Relaxed structures from a DFT study of the aqueous cleavage of the Si-N bond of Si(NH2)3-NHSiF3 (a cluster model of silicon nitride) by HF; 3 further explicit waters

They can include metastable forms and fragments. Learned potentials proposed many of the starting structures.

The reactants' complex (4 F, 14 H, 4 N, 3 O and 2 Si atoms, singlet), relaxed in B3LYP-D4 in a continuum of water:
27
pbc="F F F"
N -1.392 1.107 1.203
Si 0.387 1.1 0.776
N 1.369 2.017 1.795
N 0.387 1.767 -0.775
N 0.8 -0.555 1.04
Si 2.262 -1.2 1.508
F 2.677 -0.872 3.012
F 3.513 -0.702 0.652
F 2.243 -2.787 1.389
F -2.76 -0.413 -0.385
O -1.053 -2.422 -0.161
O 0.313 -1.676 -2.532
O -1.618 0.281 -2.598
H -1.561 0.769 2.158
H -1.791 2.052 1.153
H 1.563 1.749 2.758
H 1.489 3.017 1.652
H 1.273 2.028 -1.205
H -0.28 1.446 -1.48
H -0.344 -0.944 -2.638
H -1.768 -1.74 -0.233
H -1.988 0.483 0.549
H 0.118 -1.261 0.689
H 1.113 -1.241 -2.198
H -0.558 -2.323 -1.003
H -2.246 0.301 -3.335
H -2.146 0.019 -1.79

The products' complex (4 F, 14 H, 4 N, 3 O and 2 Si atoms, singlet), relaxed in B3LYP-D4 in a continuum of water:
27
pbc="F F F"
N 1.229 1.386 -1.397
Si -0.148 -0.034 -1.285
N -0.635 0.318 -2.889
N -1.303 -1.65 -1.298
N 0.478 -0.879 2.209
Si 2.116 -0.993 2.04
F 2.72 -2.295 1.334
F 2.878 -0.978 3.445
F 2.681 0.236 1.192
F 1.124 -1.089 -1.099
O -0.052 2.639 1.456
O -0.764 0.515 0.084
O -3.074 -0.174 1.13
H 1.805 1.383 -0.551
H 0.819 2.322 -1.464
H -2.194 0.099 0.723
H -0.338 1.147 -3.395
H -2.298 -1.416 -1.37
H -1.194 -2.167 -0.421
H -0.085 -0.409 1.473
H -1.415 -0.141 -3.352
H -0.304 1.825 0.919
H -1.095 -2.308 -2.055
H -0.058 -1.454 2.854
H 0.526 2.301 2.155
H 1.87 1.28 -2.19
H -3.291 0.536 1.75

An intermediate (4 F, 14 H, 4 N, 3 O and 2 Si atoms, singlet), relaxed in B3LYP-D4 in a continuum of water:
27
pbc="F F F"
N 0.141 1.654 -0.579
Si -0.828 0.173 0.294
N -2.268 0.6 -0.591
N -0.392 0.815 1.858
N 0.294 -0.961 -0.459
Si 0.219 -2.611 -0.25
F 0.417 -3.165 1.236
F -1.094 -3.35 -0.782
F 1.409 -3.297 -1.076
F -1.611 -1.197 1.013
O 2.217 -0.094 2.314
O 2.993 1.349 0.107
O -1.992 -0.682 -3.113
H -0.206 2.578 -0.303
H 0.061 1.613 -1.601
H -3.144 0.225 -0.23
H -2.41 1.569 -0.872
H -0.257 1.821 1.956
H -0.951 0.481 2.642
H 3.398 0.745 -0.533
H 2.818 0.793 0.907
H 2.526 0.293 3.147
H 1.268 0.208 2.219
H 1.057 -0.623 -1.044
H -2.11 -0.232 -2.234
H 1.156 1.634 -0.361
H -2.711 -0.338 -3.663

An intermediate (4 F, 14 H, 4 N, 3 O and 2 Si atoms, singlet), relaxed in B3LYP-D4 in a continuum of water:
27
pbc="F F F"
N -0.598 0.71 -1.446
Si -0.943 -0.909 -0.449
N -2.382 -1.188 -1.307
N 0.639 -1.603 -1.156
N -0.694 -0.066 1.057
Si -0.56 -0.813 2.541
F -1.859 -1.558 3.094
F 0.614 -1.888 2.686
F -0.23 0.286 3.656
F -1.107 -2.376 0.442
O 1.693 1.899 -0.563
O 2.791 -0.323 0.056
O 0.05 2.822 1.21
H -0.593 0.56 -2.46
H 0.324 1.185 -1.192
H -2.979 -1.985 -1.111
H -2.779 -0.558 -1.997
H 0.761 -1.433 -2.161
H 1.485 -1.184 -0.677
H 2.761 -0.396 1.021
H 2.41 0.611 -0.165
H 2.212 2.505 -1.11
H 0.695 -2.618 -1.021
H -0.533 0.953 1.071
H 0.73 2.556 0.499
H -1.33 1.407 -1.273
H -0.577 3.404 0.757

An intermediate (4 F, 14 H, 4 N, 3 O and 2 Si atoms, singlet), relaxed in B3LYP-D4 in a continuum of water:
27
pbc="F F F"
N 2.023 1.606 -0.706
Si 0.454 0.38 -0.85
N -0.703 1.615 -0.21
N -0.971 -0.955 -1.122
N 0.801 -0.274 0.829
Si 1.811 -1.535 1.152
F 1.462 -2.961 0.503
F 1.833 -1.853 2.73
F 3.364 -1.338 0.796
F 1.59 -0.843 -1.402
O -2.307 -1.863 1.529
O 0.225 0.915 -2.494
O -2.985 0.703 0.931
H 2.212 1.885 0.26
H 1.883 2.46 -1.251
H -2.133 1.059 0.494
H -0.973 2.305 -0.912
H -1.769 -0.551 -1.619
H -1.329 -1.352 -0.243
H 0.692 0.365 -3.136
H -0.332 2.146 0.58
H -1.608 -1.849 2.199
H -0.638 -1.737 -1.691
H 0.269 0.104 1.611
H -2.574 -0.914 1.422
H 2.878 1.165 -1.058
H -3.173 1.314 1.659

An intermediate (4 F, 14 H, 4 N, 3 O and 2 Si atoms, singlet), relaxed in B3LYP-D4 in a continuum of water:
27
pbc="F F F"
N 0.151 1.004 -1.17
Si 0.645 -0.244 0.228
N 2.26 0.466 0.418
N -0.083 0.93 1.577
N 0.992 -1.515 -1.016
Si 1.434 -3.07 -0.662
F 2.723 -3.261 0.27
F 0.327 -3.992 0.04
F 1.802 -3.866 -2.005
F 0.728 -1.459 1.434
O -3.112 1.057 -0.087
O -1.317 -0.785 0.109
O -1.381 2.872 0.138
H -0.448 0.593 -1.891
H 0.998 1.34 -1.635
H 3 -0.035 -0.07
H 2.582 0.633 1.37
H -0.79 0.454 2.143
H 0.646 1.231 2.23
H -1.451 -1.428 -0.605
H -2.063 -0.085 0.028
H -3.701 1.058 0.682
H -0.533 1.8 1.195
H 1.018 -1.258 -2.001
H -2.492 1.893 0.017
H -0.362 1.851 -0.809
H -1.573 3.817 0.071
